Relaxed crystal structures

LuAlSi (Cmcm), relaxed in PBE:
{"group": "Cmcm", "cell": {"a": 3.974, "b": 10.01, "c": 5.61}, "sites": [["Lu", "4c", 0, 0.3049, 0.25], ["Al", "4a", 0, 0, 0], ["Si", "4c", 0, 0.6019, 0.25]]}

LuNiAl2 (Cmcm), relaxed in PBE:
{"group": "Cmcm", "cell": {"a": 4.045, "b": 9.865, "c": 6.844}, "sites": [["Lu", "4c", 0, 0.4358, 0.25], ["Ni", "4c", 0, 0.7148, 0.25], ["Al", "8f", 0, 0.1514, 0.0535]]}

LuAlB8 (Cmmm), relaxed in PBE:
{"group": "Cmmm", "cell": {"a": 9.649, "b": 10.143, "c": 4.01}, "sites": [["Lu", "4g", 0.3185, 0, 0], ["Al", "4i", 0, 0.1273, 0], ["B", "8m", 0.25, 0.25, 0.2012], ["B", "4h", 0.0896, 0, 0.5], ["B", "4j", 0, 0.4178, 0.5], ["B", "8q", 0.1416, 0.3201, 0.5], ["B", "8q", 0.176, 0.1465, 0.5]]}

LuAl2B6 (Pmma), relaxed in PBE:
{"group": "Pmma", "cell": {"a": 5.951, "b": 3.405, "c": 8.353}, "sites": [["Lu", "2e", 0.25, 0, 0.6349], ["Al", "2e", 0.25, 0, 0.2815], ["Al", "2a", 0, 0, 0], ["B", "2f", 0.25, 0.5, 0.0886], ["B", "2f", 0.25, 0.5, 0.8804], ["B", "4j", 0.009, 0.5, 0.2104], ["B", "4j", 0.0924, 0.5, 0.4184]]}

Lu2Fe15Al2 (R-3m), relaxed in PBE:
{"group": "R-3m", "cell": {"a": 8.314, "c": 12.448}, "sites": [["Lu", "6c", 0, 0, 0.3473], ["Al", "6c", 0, 0, 0.1023], ["Fe", "9d", 0.5, 0, 0.5], ["Fe", "18f", 0.3045, 0, 0], ["Fe", "18h", 0.4994, 0.5006, 0.1588]]}

Lu2Cr15Al2 (R-3m), relaxed in PBE:
{"group": "R-3m", "cell": {"a": 8.434, "c": 12.597}, "sites": [["Lu", "6c", 0, 0, 0.3411], ["Al", "6c", 0, 0, 0.1006], ["Cr", "9d", 0.5, 0, 0.5], ["Cr", "18f", 0.309, 0, 0], ["Cr", "18h", 0.498, 0.502, 0.1598]]}

LuAl2B6 (Immm), relaxed in PBE:
{"group": "Immm", "cell": {"a": 3.133, "b": 6.751, "c": 8.286}, "sites": [["Lu", "2a", 0, 0, 0], ["Al", "4j", 0, 0.5, 0.1575], ["B", "4h", 0.5, 0.3585, 0], ["B", "8l", 0.5, 0.2586, 0.1953]]}

Lu2AlB6 (Pmma), relaxed in PBE:
{"group": "Pmma", "cell": {"a": 6.133, "b": 3.549, "c": 8.483}, "sites": [["Lu", "2e", 0.25, 0, 0.6364], ["Al", "2e", 0.25, 0, 0.2853], ["Lu", "2a", 0, 0, 0], ["B", "2f", 0.25, 0.5, 0.0953], ["B", "2f", 0.25, 0.5, 0.8743], ["B", "4j", 0.0084, 0.5, 0.2184], ["B", "4j", 0.0926, 0.5, 0.421]]}
